Relaxed structures from a DFT study of an ordered monolayer of the thiol C12H26S (R-SH → RS* + H*, R = dodecyl, H* on a surface anion) on bare AlN(10-10)

They can include metastable forms, forms that only their symmetry keeps from distorting, and reference structures, such as a clean host or a free molecule. Many lattices were held, and may come from another functional. Learned potentials proposed many of the starting structures, and made any amorphous part.

A slab (24 Al, 24 C, 52 H, 24 N and 2 S atoms), relaxed in rev-vdW-DF2 with the first 24 atoms held:
126
Lattice="-7.8182 1.4622 0 -0.3952 -5.8486 0 0 0 48" pbc="T T F"
N -2.651 -4.917 1
N -7.731 -1.993 1
N -4.993 -0.531 1
Al -6.907 -3.536 1.201
Al -4.17 -2.074 1.201
Al -1.432 -0.612 1.201
Al -1.557 -3.671 1.763
N -5.19 -3.458 1.84
N -2.452 -1.996 1.84
Al -6.638 -0.746 1.763
Al -3.9 0.716 1.763
N -7.532 0.928 1.84
N -1.293 -4.165 3.64
N -6.374 -1.241 3.64
N -3.636 0.221 3.64
Al -0.405 -5.829 3.68
Al -5.485 -2.905 3.68
Al -2.747 -1.443 3.68
Al -2.936 -4.384 4.512
N -6.57 -4.168 4.535
Al -0.198 -2.921 4.512
N -3.832 -2.706 4.535
N -1.094 -1.244 4.535
Al -5.279 0.003 4.512
Al -6.847 -3.643 6.347
Al -4.107 -2.186 6.343
N -7.755 -1.971 6.325
Al -1.379 -0.718 6.347
N -4.995 -0.506 6.318
N -2.664 -4.891 6.354
N -5.184 -3.441 7.221
Al -6.655 -0.707 7.188
N -7.565 0.967 7.241
Al -1.561 -3.651 7.268
N -2.463 -1.971 7.269
Al -3.918 0.73 7.252
N -6.352 -1.254 8.932
Al -5.516 -2.944 9.023
Al -8.17 -4.343 9.073
N -1.287 -4.141 9.127
Al -2.746 -1.44 9.058
N -3.654 0.206 9.094
N -6.563 -4.148 9.89
N -3.836 -2.709 9.913
Al -7.9 -1.444 9.948
N -1.067 -1.276 9.93
Al -5.392 0.055 9.911
Al -2.963 -4.385 9.994
H -4.088 -2.419 10.871
H -1.185 -0.912 10.893
S -6.363 -1.105 11.854
S -2.907 -5.078 12.142
H -6.778 1.242 12.246
H -2.615 -2.66 12.446
C -6.616 0.381 12.918
C -2.762 -3.521 13.122
H -4.886 -3.218 13.373
H -5.628 0.518 13.392
H -0.88 -1.203 13.494
H -1.848 -3.603 13.732
C -3.983 -3.3 14.005
C -7.706 0.3 13.974
H -7.958 -3.407 14.206
H -3.765 -1.16 14.227
H -4.125 -4.191 14.647
H -7.597 -0.612 14.589
C -8.014 -4.3 14.861
C -3.852 -2.052 14.878
H -5.969 -1.826 15.255
H -1.911 0.313 15.279
H -7.059 -4.319 15.421
H -2.912 -2.103 15.459
C -1.355 -5.596 15.841
C -5.03 -1.881 15.837
H -1.09 -3.463 16.091
H -4.812 0.254 16.098
H -5.119 -2.785 16.472
H -1.041 -0.649 16.478
C -1.198 -4.362 16.73
C -4.898 -0.651 16.732
H -3.302 -4.054 17.138
H -7.007 -0.382 17.149
H -8.069 -2.977 17.298
H -3.949 -0.712 17.298
C -2.356 -4.151 17.704
C -6.058 -0.47 17.71
H -6.167 -4.195 17.999
H -2.052 -2.027 17.977
H -2.473 -5.055 18.334
H -6.158 -1.383 18.331
C -2.172 -2.932 18.606
C -5.885 0.743 18.622
H -4.269 -2.593 19.024
H -0.168 -0.403 19.047
H -1.224 -3.033 19.169
H -4.936 0.646 19.183
C -3.323 -2.714 19.586
C -7.036 0.947 19.605
H -7.106 -2.785 19.9
H -2.993 -0.598 19.883
H -3.454 -3.624 20.204
H -7.156 0.035 20.222
C -7.229 -3.695 20.521
C -3.115 -1.509 20.502
H -1.501 -4.803 20.965
H -5.205 -1.156 20.954
H -6.277 -3.811 21.073
H -2.162 -1.627 21.052
C -0.549 -4.934 21.515
C -4.251 -1.287 21.501
H -4.283 -5.027 21.787
H -8.002 -1.364 21.799
H -4.382 -2.196 22.121
H -0.288 0.006 22.136
C -0.317 -3.728 22.426
C -4.018 -0.082 22.413
H -2.412 -3.341 22.905
H -6.112 0.298 22.903
H -7.181 -2.399 22.969
H -3.061 -0.215 22.952
C -1.451 -3.492 23.424
C -5.147 0.15 23.417
H -5.354 -4.81 24.041
H -1.262 -2.604 24.048
H -1.572 -4.356 24.098
H -5.263 -0.715 24.09

A slab (24 Al, 24 C, 52 H, 24 N and 2 S atoms), relaxed in rev-vdW-DF2 with the first 24 atoms held:
126
Lattice="8.2133 4.3864 0 -2.3426 4.3864 0 0 0 48" pbc="T T F"
N 0.482 2.393 1
N 3.22 3.856 1
N 5.958 5.318 1
Al 1.306 0.851 1.201
Al 4.044 2.313 1.201
Al 6.782 3.775 1.201
Al -1.162 2.178 1.763
Al 1.576 3.64 1.763
N -2.057 3.853 1.84
Al 4.313 5.102 1.763
N 0.681 5.315 1.84
N 3.419 6.777 1.84
N -0.898 1.683 3.64
N 1.839 3.146 3.64
N 4.577 4.608 3.64
Al -0.01 0.019 3.68
Al 2.728 1.481 3.68
Al 5.466 2.944 3.68
Al 0.197 2.927 4.512
Al 2.935 4.389 4.512
N -0.699 4.605 4.535
Al 5.672 5.851 4.512
N 2.039 6.067 4.535
N 4.776 7.529 4.535
Al 1.358 0.743 6.336
Al 4.113 2.205 6.348
N 0.451 2.407 6.316
N 3.227 3.887 6.324
Al 6.834 3.664 6.355
N 5.942 5.346 6.362
Al 1.563 3.664 7.169
N 0.66 5.327 7.205
Al -1.17 2.205 7.256
N -2.07 3.883 7.264
Al 4.293 5.125 7.284
N 3.411 6.814 7.264
N 1.839 3.115 8.918
Al 2.793 1.497 9.015
Al 8.193 4.415 9.045
N -0.873 1.711 9.108
Al 5.41 2.896 9.102
N 4.559 4.6 9.133
Al 0.271 2.994 9.917
Al 2.813 4.397 9.908
N -0.696 4.612 9.902
N 2.027 6.033 9.906
N 4.778 7.52 9.911
Al 5.677 5.857 10.002
H -0.795 4.931 10.878
H 4.596 7.853 10.877
S 1.699 3.227 11.819
S 6.253 5.459 12.155
H 1.27 5.513 12.42
H 3.9 6.123 12.361
H -1.006 4.661 12.906
C 1.175 4.562 12.971
C 4.634 5.633 13.028
H 4.261 4.616 13.24
C -0.196 4.445 13.628
H 1.949 4.543 13.754
H -0.374 3.418 13.989
H 5.181 7.438 14.067
C 4.777 6.44 14.314
H 2.399 2.051 14.426
H 5.058 2.703 14.374
H -0.029 1.541 14.707
C -0.264 5.442 14.791
H 5.517 5.947 14.975
C 3.443 6.593 15.046
H 3.023 5.593 15.265
C 0.71 1.19 15.453
H 0.481 5.146 15.555
H 0.353 0.198 15.783
H 6.353 3.975 16.158
H 1.193 3.106 16.34
H 3.872 3.769 16.354
C 3.546 7.375 16.354
H -1.278 2.871 16.574
C 0.754 2.138 16.653
C 4.536 3.196 17.032
H 4.231 6.845 17.046
H 4.04 2.215 17.177
C -0.603 2.39 17.306
H 1.452 1.727 17.41
H 7.136 5.81 17.56
H 5.175 4.871 18.242
H 0.013 4.197 18.332
H 2.669 4.819 18.327
C 4.633 3.914 18.376
H 5.728 8.52 18.468
C -0.513 3.25 18.567
C 3.274 4.195 19.015
H 2.715 3.244 19.127
H 5.251 3.311 19.07
C -1.872 3.567 19.192
H 0.122 2.733 19.313
H 5.793 7.008 19.373
H 1.136 0.898 20.329
H 1.431 5.833 20.301
H 3.951 5.827 20.263
C 3.375 4.887 20.373
H 6.837 5.292 20.416
C -1.772 4.347 20.503
C 2.015 5.197 20.995
H 1.437 4.257 21.096
H 3.963 4.253 21.065
C 7.428 4.678 21.124
H -1.17 3.765 21.227
H 6.85 3.743 21.262
H -0.107 1.956 22.326
H 2.5 2.429 22.272
H 2.675 6.827 22.259
C 2.104 5.883 22.358
H 5.559 6.341 22.398
C 7.531 5.407 22.465
C 3.077 1.793 22.97
H 0.166 5.235 23.056
H 2.687 5.248 23.053
C 6.168 5.723 23.078
H -0.091 0.403 23.167
H 5.602 4.798 23.277
H 6.264 6.267 24.031
C 3.159 2.469 24.338
H 3.714 3.42 24.279
H 2.158 2.69 24.742
H 1.339 6.213 25.066

A slab (24 Al and 24 N atoms), relaxed in rev-vdW-DF2 with the first 24 atoms held:
48
Lattice="8.2133 4.3864 0 -2.3426 4.3864 0 0 0 48" pbc="T T F"
N 0.482 2.393 1
N 3.22 3.856 1
N 5.958 5.318 1
Al 1.306 0.851 1.201
Al 4.044 2.313 1.201
Al 6.781 3.775 1.201
Al -1.162 2.178 1.763
Al 1.576 3.64 1.763
N -2.057 3.853 1.84
Al 4.313 5.102 1.763
N 0.681 5.315 1.84
N 3.419 6.777 1.84
N -0.898 1.683 3.64
N 1.84 3.146 3.64
N 4.577 4.608 3.64
Al -0.01 0.019 3.68
Al 2.728 1.481 3.68
Al 5.466 2.944 3.68
Al 0.197 2.927 4.512
Al 2.935 4.389 4.512
N -0.699 4.605 4.535
Al 5.672 5.851 4.512
N 2.039 6.067 4.535
N 4.776 7.529 4.535
N 0.471 2.413 6.333
N 3.209 3.875 6.333
N 5.947 5.337 6.333
Al 1.369 0.732 6.359
Al 4.107 2.195 6.359
Al 6.844 3.657 6.359
Al -1.18 2.21 7.202
Al 1.558 3.673 7.202
N -2.071 3.878 7.245
Al 4.296 5.135 7.202
N 0.667 5.341 7.245
N 3.405 6.803 7.245
N -0.885 1.657 9.048
N 1.853 3.119 9.048
N 4.591 4.582 9.048
Al -2.332 4.369 9.13
Al 0.405 5.831 9.13
Al 3.143 7.293 9.13
Al 0.137 3.039 9.71
Al 2.875 4.501 9.71
Al 5.613 5.963 9.71
N -0.691 4.59 9.914
N 2.046 6.052 9.915
N 4.784 7.514 9.914

A slab (24 Al, 24 C, 52 H, 24 N and 2 S atoms), relaxed in rev-vdW-DF2 with the first 24 atoms held:
126
Lattice="8.2133 4.3864 0 -2.3426 4.3864 0 0 0 48" pbc="T T F"
N 0.482 2.393 1
N 3.22 3.856 1
N 5.958 5.318 1
Al 1.306 0.851 1.201
Al 4.044 2.313 1.201
Al 6.782 3.775 1.201
Al -1.162 2.178 1.763
Al 1.576 3.64 1.763
N -2.057 3.853 1.84
Al 4.313 5.102 1.763
N 0.681 5.315 1.84
N 3.419 6.777 1.84
N -0.898 1.683 3.64
N 1.839 3.146 3.64
N 4.577 4.608 3.64
Al -0.01 0.019 3.68
Al 2.728 1.481 3.68
Al 5.466 2.944 3.68
Al 0.197 2.927 4.512
Al 2.935 4.389 4.512
N -0.699 4.605 4.535
Al 5.672 5.851 4.512
N 2.039 6.067 4.535
N 4.776 7.529 4.535
Al 4.097 2.196 6.349
Al 6.841 3.668 6.338
N 3.192 3.869 6.326
N 5.96 5.346 6.318
Al 1.369 0.745 6.352
N 0.469 2.421 6.357
Al 4.3 5.125 7.182
Al 7.035 6.584 7.249
N 3.419 6.801 7.212
Al 1.566 3.671 7.276
N 0.655 5.342 7.258
N 6.142 8.263 7.255
N 4.598 4.585 8.941
Al -0.007 0.024 9.038
Al 3.087 7.282 9.03
Al 2.795 1.504 9.094
N 1.856 3.158 9.128
N 7.294 6.06 9.087
Al 2.975 4.506 9.887
N -0.688 4.601 9.893
Al 5.612 5.815 9.925
N 2.065 6.061 9.904
N 4.791 7.509 9.895
Al 0.187 2.934 9.984
H -0.877 4.923 10.862
H 4.545 7.785 10.86
S 4.816 4.686 11.793
S 0.081 2.169 12.104
H 1.382 4.177 12.678
H 5.434 6.661 13.059
C 0.945 3.335 13.243
C 5.004 5.684 13.333
H 2.845 2.316 13.367
H 6.813 4.595 13.639
H 4.006 5.856 13.767
H 0.178 3.759 13.915
C 2.006 2.579 14.04
C 5.948 4.911 14.249
H 1.571 1.62 14.379
H 5.454 3.98 14.585
H 3.02 4.276 14.954
H 6.966 6.616 15.11
C 2.535 3.331 15.263
H 2.006 6.552 15.381
H 0.089 0.123 15.47
C 6.492 5.677 15.454
H 1.689 3.621 15.916
C 3.522 2.472 16.052
H 5.676 5.974 16.14
C 7.518 4.814 16.191
H 0.677 5.918 16.351
H 7.03 3.873 16.511
H 4.613 4.083 17.01
H 0.486 2.007 17.094
C 4.11 3.14 17.294
H -0.604 4.22 17.325
H 3.554 6.314 17.305
C -0.028 1.075 17.401
H 3.295 3.429 17.986
C 2.76 6.617 18.017
C -1.37 4.518 18.068
H 7.415 5.768 18.137
H 2.25 5.678 18.306
H -1.889 3.582 18.35
H 2.186 1.65 19.024
H 6.259 3.793 18.974
H 1.076 3.841 19.196
H 5.195 6.016 19.197
C -0.68 5.1 19.299
C 3.409 7.236 19.254
C 0.31 4.131 19.942
C 4.41 6.297 19.928
H 0.899 1.006 20.046
H 4.967 3.136 19.981
H -0.216 3.194 20.208
H 3.902 5.351 20.195
H 1.528 5.631 20.918
H 5.58 7.834 20.906
H 2.764 3.448 21.097
H 6.855 5.668 21.113
C 0.999 4.696 21.184
C 5.069 6.889 21.173
C 1.981 3.722 21.831
C 6.064 5.942 21.841
H 0.231 4.988 21.926
H 4.285 7.168 21.903
H 1.456 2.779 22.075
H 5.554 4.994 22.097
H -0.986 3.081 22.834
H 3.156 5.22 22.851
H 4.424 3.02 23.014
H 0.284 0.886 23.066
C 2.641 4.273 23.095
C 6.711 6.525 23.096
C 3.63 3.297 23.727
C -0.518 1.181 23.764
H 1.856 4.535 23.828
H 5.92 6.804 23.816
H 3.127 2.365 24.033
H 7.188 4.643 24.088
H -0.042 1.632 24.649
H 4.115 3.727 24.619

A slab (16 Al, 12 C, 26 H, 16 N and 1 S atoms), relaxed in rev-vdW-DF2 with the first 16 atoms held:
71
Lattice="-5.0804 2.9243 0 -0.3952 -5.8486 0 0 0 48" pbc="T T F"
N -4.994 -0.531 1
N -2.256 0.931 1
Al -4.17 -2.074 1.201
Al -1.432 -0.612 1.201
Al -1.557 -3.671 1.763
N -2.452 -1.996 1.84
Al -3.9 0.716 1.763
N -4.794 2.39 1.84
N -1.293 -4.165 3.64
N -3.636 0.221 3.64
Al -0.405 -5.829 3.68
Al -2.747 -1.443 3.68
Al -2.936 -4.384 4.512
Al -0.198 -2.921 4.512
N -3.832 -2.706 4.535
N -1.094 -1.244 4.535
Al -1.373 -0.715 6.343
N -4.996 -0.508 6.334
N -2.279 0.956 6.33
Al -4.111 -2.191 6.353
Al -1.578 -3.632 7.192
N -4.809 2.388 7.233
N -2.465 -1.943 7.253
Al -3.906 0.728 7.267
N -1.296 -4.201 8.94
Al -5.438 -2.921 9.038
Al -2.784 -1.459 9.09
N -3.633 0.236 9.173
Al -2.921 -4.229 9.902
Al -0.262 -3.012 9.936
N -3.858 -2.677 9.909
N -1.069 -1.29 9.923
H -1.206 -0.955 10.89
S -1.41 -4.072 11.851
H -2.505 -1.964 12.351
H -4.274 -3.608 12.616
C -2.282 -2.873 12.936
C -3.584 -3.463 13.469
H -1.593 -2.613 13.758
H -2.995 1.39 13.911
H -4.398 -1.55 14.067
H -0.797 -0.265 14.141
C -4.243 -2.554 14.509
C -0.109 -0.172 15.003
H -3.559 -2.418 15.368
H -5.045 1.728 15.404
H -1.294 -4.121 15.674
H -2.797 0.066 15.744
C -1.148 -5.143 16.077
C -2.091 0.17 16.591
H -0.448 -5.033 16.929
H -1.944 -0.853 16.989
H -3.25 -3.773 17.278
H -4.778 0.457 17.342
C -2.72 1.049 17.673
C -4.064 0.527 18.185
H -2.016 1.143 18.521
H -3.935 -0.508 18.56
H -1.647 -2.113 18.943
H -4.785 2.431 18.917
C -4.67 1.394 19.29
C -0.944 -2.032 19.794
H -3.962 1.454 20.14
H -0.831 -3.06 20.193
H -1.68 -0.115 20.468
H -3.64 -1.723 20.554
C -1.561 -1.138 20.872
C -2.909 -1.652 21.376
H -0.855 -1.05 21.718
H -2.809 -2.658 21.816
H -3.335 -0.989 22.146

A slab (16 Al, 12 C, 26 H, 16 N and 1 S atoms), relaxed in rev-vdW-DF2 with the first 16 atoms held:
71
Lattice="5.4756 2.9243 0 -2.3426 4.3864 0 0 0 48" pbc="T T F"
N 0.482 2.393 1
N 3.22 3.856 1
Al 1.306 0.851 1.201
Al 4.044 2.313 1.201
Al -1.162 2.178 1.763
Al 1.576 3.64 1.763
N -2.057 3.853 1.84
N 0.681 5.315 1.84
N -0.898 1.683 3.64
N 1.839 3.146 3.64
Al -0.01 0.019 3.68
Al 2.728 1.481 3.68
Al 0.197 2.927 4.512
Al 2.935 4.389 4.512
N -0.699 4.605 4.535
N 2.039 6.067 4.535
Al 4.108 2.21 6.345
N 0.45 2.405 6.335
N 3.227 3.892 6.331
Al 1.358 0.731 6.352
Al 1.563 3.666 7.175
N 0.679 5.338 7.209
Al -1.176 2.205 7.285
N 3.39 6.804 7.276
N 1.859 3.126 8.933
Al 2.689 1.437 9.018
Al 0.055 0.034 9.113
N -0.9 1.685 9.183
Al 0.249 3.043 9.915
Al 2.852 4.362 9.91
N -0.669 4.603 9.906
N 2.034 6.055 9.913
H 1.81 6.323 10.884
S 1.901 3.258 11.827
H -0.744 4.573 12.488
H 1.519 5.457 12.828
C 1.303 4.417 13.125
C -0.191 4.248 13.387
H -0.418 3.175 13.543
H -0.336 1.034 13.995
H 1.888 4.194 14.033
H 2.011 1.716 14.49
C -0.637 5.045 14.613
C 0.199 0.597 14.862
H 3.005 6.851 14.914
H -0.106 4.672 15.511
H 3.273 4.824 15.561
C -0.21 1.316 16.147
H 0.176 2.355 16.124
H 3.352 3.243 16.348
C 3.758 4.273 16.389
H 0.29 0.829 17.007
H 1.413 5.619 17.124
C 3.37 4.918 17.718
H 1.411 4.004 17.839
H 3.811 5.933 17.773
C 1.86 5.012 17.934
H 3.826 4.344 18.549
H 1.875 1.975 18.704
C 1.476 5.609 19.288
H -0.498 4.725 19.371
H 1.936 6.612 19.388
C 2.309 1.337 19.498
H 1.914 4.993 20.097
H -0.043 2.639 20.283
C 1.926 1.9 20.867
H -0.063 1.016 21.012
H 2.393 2.895 20.991
C 0.415 2.01 21.065
H 0.018 5.646 21.657
H 0.161 2.451 22.042

A slab (16 Al and 16 N atoms), relaxed in rev-vdW-DF2 with the first 16 atoms held:
32
Lattice="5.4756 2.9243 0 -2.3426 4.3864 0 0 0 48" pbc="T T F"
N 0.482 2.393 1
N 3.22 3.856 1
Al 1.306 0.851 1.201
Al 4.044 2.313 1.201
Al -1.162 2.178 1.763
Al 1.576 3.64 1.763
N -2.057 3.853 1.84
N 0.681 5.315 1.84
N -0.898 1.683 3.64
N 1.84 3.146 3.64
Al -0.01 0.019 3.68
Al 2.728 1.481 3.68
Al 0.197 2.927 4.512
Al 2.935 4.389 4.512
N -0.699 4.605 4.535
N 2.039 6.067 4.535
N 0.471 2.413 6.333
N 3.209 3.875 6.333
Al 1.369 0.733 6.359
Al 4.107 2.195 6.359
Al -1.18 2.21 7.202
Al 1.558 3.672 7.202
N -2.071 3.879 7.245
N 0.667 5.341 7.245
N -0.885 1.657 9.048
N 1.853 3.12 9.048
Al -2.332 4.369 9.13
Al 0.406 5.831 9.13
Al 0.137 3.039 9.71
Al 2.875 4.501 9.71
N -0.691 4.59 9.914
N 2.046 6.052 9.914

A slab (16 Al, 12 C, 26 H, 16 N and 1 S atoms), relaxed in rev-vdW-DF2 with the first 16 atoms held:
71
Lattice="5.4756 2.9243 0 -2.3426 4.3864 0 0 0 48" pbc="T T F"
N 0.482 2.393 1
N 3.22 3.856 1
Al 1.306 0.851 1.201
Al 4.044 2.313 1.201
Al -1.162 2.178 1.763
Al 1.576 3.64 1.763
N -2.057 3.853 1.84
N 0.681 5.315 1.84
N -0.898 1.683 3.64
N 1.839 3.146 3.64
Al -0.01 0.019 3.68
Al 2.728 1.481 3.68
Al 0.197 2.927 4.512
Al 2.935 4.389 4.512
N -0.699 4.605 4.535
N 2.039 6.067 4.535
Al 1.365 0.741 6.346
N 0.47 2.415 6.329
N 3.208 3.881 6.34
Al 4.105 2.2 6.351
Al -1.168 2.211 7.229
Al 1.553 3.664 7.224
N -2.065 3.884 7.242
N 0.661 5.339 7.24
N 1.836 3.128 9.047
Al 2.771 1.481 9.072
N -0.881 1.681 9.058
Al 5.441 2.909 9.074
Al 2.879 4.488 9.73
N -0.69 4.58 9.873
N 2.044 6.054 9.909
Al 0.202 2.93 9.981
H -0.843 4.92 10.845
S 0.681 2.419 12.113
H 4.104 4.005 12.07
H 3.062 6.221 12.419
C -0.903 1.783 12.799
C 3.571 5.754 13.282
H -0.597 1.144 13.643
H 2.119 4.207 13.702
H 3.147 1.918 13.815
H -1.363 3.634 13.811
C 2.553 5.088 14.211
C 1.405 5.976 14.684
H 3.091 4.692 15.094
H 4.144 2.506 15.163
H 0.199 4.27 15.21
H 1.009 1.9 15.281
C 0.515 5.225 15.673
C 1.62 1.594 16.152
H -1.856 4.194 16.588
H 1.122 4.937 16.554
H 1.924 2.532 16.655
H 4.354 4.658 16.826
C 0.783 0.742 17.106
C -0.464 1.424 17.663
H -0.919 4.803 17.95
H 3.949 2.515 18.074
H -0.179 2.355 18.185
H 2.326 4.446 18.379
C 4.229 3.441 18.613
C 2.969 4.076 19.202
H 4.896 3.119 19.437
H 1.908 2.217 19.465
H 0.227 4.085 19.844
H 3.244 4.968 19.796
C 2.165 3.106 20.069
C 0.888 3.716 20.646
H 2.807 2.738 20.891
H 0.318 2.982 21.237
H 1.116 4.573 21.301

A slab (40 Al, 24 C, 52 H, 40 N and 2 S atoms), relaxed in rev-vdW-DF2 with the first 40 atoms held:
158
Lattice="-1.9475 10.235 0 -7.8182 1.4622 0 0 0 48" pbc="T T F"
N -2.256 0.931 1
N -7.336 3.856 1
N -4.598 5.318 1
N -1.861 6.78 1
N -6.941 9.704 1
Al -6.512 2.313 1.201
Al -3.774 3.775 1.201
Al -1.037 5.237 1.201
Al -6.117 8.161 1.201
Al -3.379 9.623 1.201
Al -1.162 2.178 1.763
N -4.794 2.39 1.84
N -2.057 3.852 1.84
Al -6.243 5.102 1.763
Al -3.505 6.564 1.763
N -7.137 6.777 1.84
N -4.399 8.239 1.84
Al -8.585 9.489 1.763
Al -5.847 10.951 1.763
N -9.48 11.163 1.84
N -0.898 1.683 3.64
N -5.979 4.608 3.64
N -3.241 6.07 3.64
N -8.321 8.994 3.64
N -5.583 10.456 3.64
Al -0.01 0.019 3.68
Al -5.09 2.944 3.68
Al -2.352 4.406 3.68
Al -7.433 7.33 3.68
Al -4.695 8.792 3.68
Al -2.541 1.465 4.512
N -6.175 1.681 4.535
N -3.437 3.143 4.535
Al -7.621 4.389 4.512
Al -4.884 5.851 4.512
N -8.517 6.067 4.535
Al -2.146 7.314 4.512
N -5.78 7.529 4.535
N -3.042 8.991 4.535
Al -7.226 10.238 4.512
N -2.266 0.945 6.316
Al -3.711 3.668 6.341
N -4.611 5.337 6.319
N -1.847 6.805 6.333
Al -6.072 8.058 6.344
Al -3.314 9.505 6.348
N -6.981 9.725 6.332
Al -6.457 2.196 6.361
N -7.349 3.886 6.365
Al -8.786 6.581 6.358
Al -3.927 0.749 7.177
Al -1.191 2.172 7.24
N -4.8 2.435 7.235
N -2.067 3.853 7.239
Al -6.238 5.147 7.236
Al -3.505 6.589 7.182
N -4.42 8.244 7.208
N -7.147 6.819 7.279
Al -8.608 9.523 7.288
N -9.504 11.195 7.258
N -3.2 6.042 8.945
N -5.6 10.426 8.924
Al -4.653 8.803 9.005
N -0.943 1.645 9.111
Al -5.119 2.902 9.062
Al -2.288 4.388 9.054
N -5.925 4.624 9.096
Al -7.478 7.31 9.121
Al -1.948 10.203 9.145
N -8.333 8.999 9.194
Al -7.665 4.46 9.725
Al -2.628 1.371 9.931
N -6.181 1.706 9.906
N -3.413 3.101 9.911
Al -4.792 5.903 9.898
N -8.501 6.023 9.932
Al -2.28 7.373 9.911
N -5.761 7.518 9.895
N -3.087 8.989 9.915
Al -7.213 10.379 9.903
H -3.56 3.425 10.881
H -5.852 7.868 10.861
S -3.527 5.96 11.862
S -5.703 10.587 11.864
H -6.447 5.977 12.146
H -5.043 2.386 12.165
H -8.506 10.644 12.387
H -4.794 7.871 12.664
C -4.786 1.542 12.825
C -4.653 6.836 13.019
C -5.983 6.092 13.148
H -0.954 4.465 13.188
H -7.316 2.61 13.272
C -8.012 11.08 13.278
H -2.943 9.402 13.406
H -5.793 5.066 13.517
H -4.187 1.904 13.677
H -7.186 7.816 13.653
C -7.071 1.774 13.958
H -4.141 6.894 13.993
H -7.762 10.239 13.951
C -6.988 6.802 14.055
C -8.311 6.042 14.189
C -2.48 9.795 14.331
H -3.309 4.387 14.41
H -1.886 1.247 14.464
H -8.108 5.019 14.564
H -5.247 9.442 14.64
H -1.71 6.285 14.722
H -6.621 2.229 14.862
H -2.209 8.913 14.946
C -1.557 0.399 15.097
C -1.473 5.282 15.131
H -6.542 6.949 15.058
C -2.774 4.515 15.373
C -4.722 9.819 15.539
H -2.536 3.493 15.729
H -5.539 4.356 15.657
H -4.104 1.26 15.865
H -7.404 9.332 15.947
H -1.072 0.848 15.986
H -3.894 6.241 16.053
H -8.792 6.922 16.104
H -4.375 8.922 16.091
C -3.688 5.205 16.389
C -5.708 10.596 16.413
C -5.015 4.483 16.625
H -7.787 4.408 16.821
C -6.928 9.777 16.842
H -6.331 1.222 16.975
H -4.815 3.46 17
H -1.837 7.876 17.099
H -6.111 6.245 17.245
H -3.238 0.737 17.314
H -3.15 5.307 17.351
H -6.598 8.922 17.466
C -5.937 5.211 17.604
C -7.97 10.598 17.603
C -7.284 4.515 17.802
H -2.265 2.95 18.001
C -9.214 9.803 18.002
H -2.748 10.023 18.025
H -7.113 3.485 18.171
H -4.172 7.929 18.21
H -8.398 6.273 18.389
H -7.505 11.036 18.509
H -5.427 5.312 18.582
H -8.923 8.963 18.664
C -2.461 9.193 18.697
C -8.219 5.248 18.767
C -1.736 3.068 18.961
C -3.707 8.401 19.091
H -1.585 2.059 19.381
H -2.402 3.62 19.644
H -4.466 9.047 19.563
H -2.02 9.667 19.594
H -7.713 5.367 19.743
H -3.461 7.596 19.804
